Relaxed surfaces of KBa4O5 (I4/m)

Miller indices refer to the conventional cell with roughly a = 8.7 Å, c = 5.4 Å. A slab's termination, or an adsorbate's site, needn't be the most stable one. Unless it was free, the lattice is the bulk crystal's, which may come from another functional.

A (001) slab (16 Ba, 4 K and 20 O atoms, net moment 4 μB), relaxed in r2SCAN+rVV10:
40
Lattice="8.59 0 0 0 8.59 0 0 0 24.1131" pbc="T T F"
K 0 0 7.899
Ba 3.37 1.7 7.929
Ba 6.89 3.37 7.929
O 4.295 4.295 7.858
Ba 1.7 5.22 7.929
Ba 5.22 6.89 7.929
O 5.872 0.877 8.054
O 0.877 2.718 8.054
O 7.713 5.872 8.054
O 2.718 7.713 8.054
O 3.417 1.602 10.553
O 6.988 3.417 10.553
K 4.295 4.295 10.628
O 1.602 5.173 10.553
O 5.173 6.988 10.553
O 0 0 10.68
Ba 6.034 0.901 10.699
Ba 0.901 2.556 10.699
Ba 7.689 6.034 10.699
Ba 2.556 7.689 10.699
Ba 3.394 1.739 13.414
Ba 6.851 3.394 13.414
O 4.295 4.295 13.433
Ba 1.739 5.196 13.414
Ba 5.196 6.851 13.414
K 0 0 13.485
O 5.897 0.878 13.56
O 0.878 2.693 13.56
O 7.712 5.897 13.56
O 2.693 7.712 13.56
O 3.418 1.577 16.059
O 7.013 3.418 16.059
O 1.577 5.172 16.059
O 5.172 7.013 16.059
Ba 5.995 0.925 16.184
Ba 0.925 2.595 16.184
K 4.295 4.295 16.215
Ba 7.665 5.995 16.184
Ba 2.595 7.665 16.184
O 0 0 16.255

A (110) slab (8 Ba, 2 K and 10 O atoms, net moment 2 μB), relaxed in r2SCAN+rVV10 with the first 8 atoms held:
20
Lattice="5.5421 0 0 2.771 6.0741 0 0 0 26.7746" pbc="T T F"
O 2.771 3.545 11.502
Ba 5.542 3.63 11.627
K 0 0 12.801
O 2.771 0 12.801
Ba 2.771 2.445 13.974
O 5.542 2.529 14.099
Ba 5.542 4.901 15.245
O 2.771 4.776 15.329
Ba 5.542 2.635 7.912
O 2.771 2.608 8.167
O 5.542 4.688 9.23
Ba 2.771 4.85 9.301
O 5.542 1.349 10.031
Ba 2.771 1.165 10.258
Ba 5.542 1.211 16.462
O 2.771 1.333 16.547
O 5.542 3.65 17.41
Ba 2.771 3.608 17.627
O 2.771 5.735 18.72
K 5.542 5.827 18.888
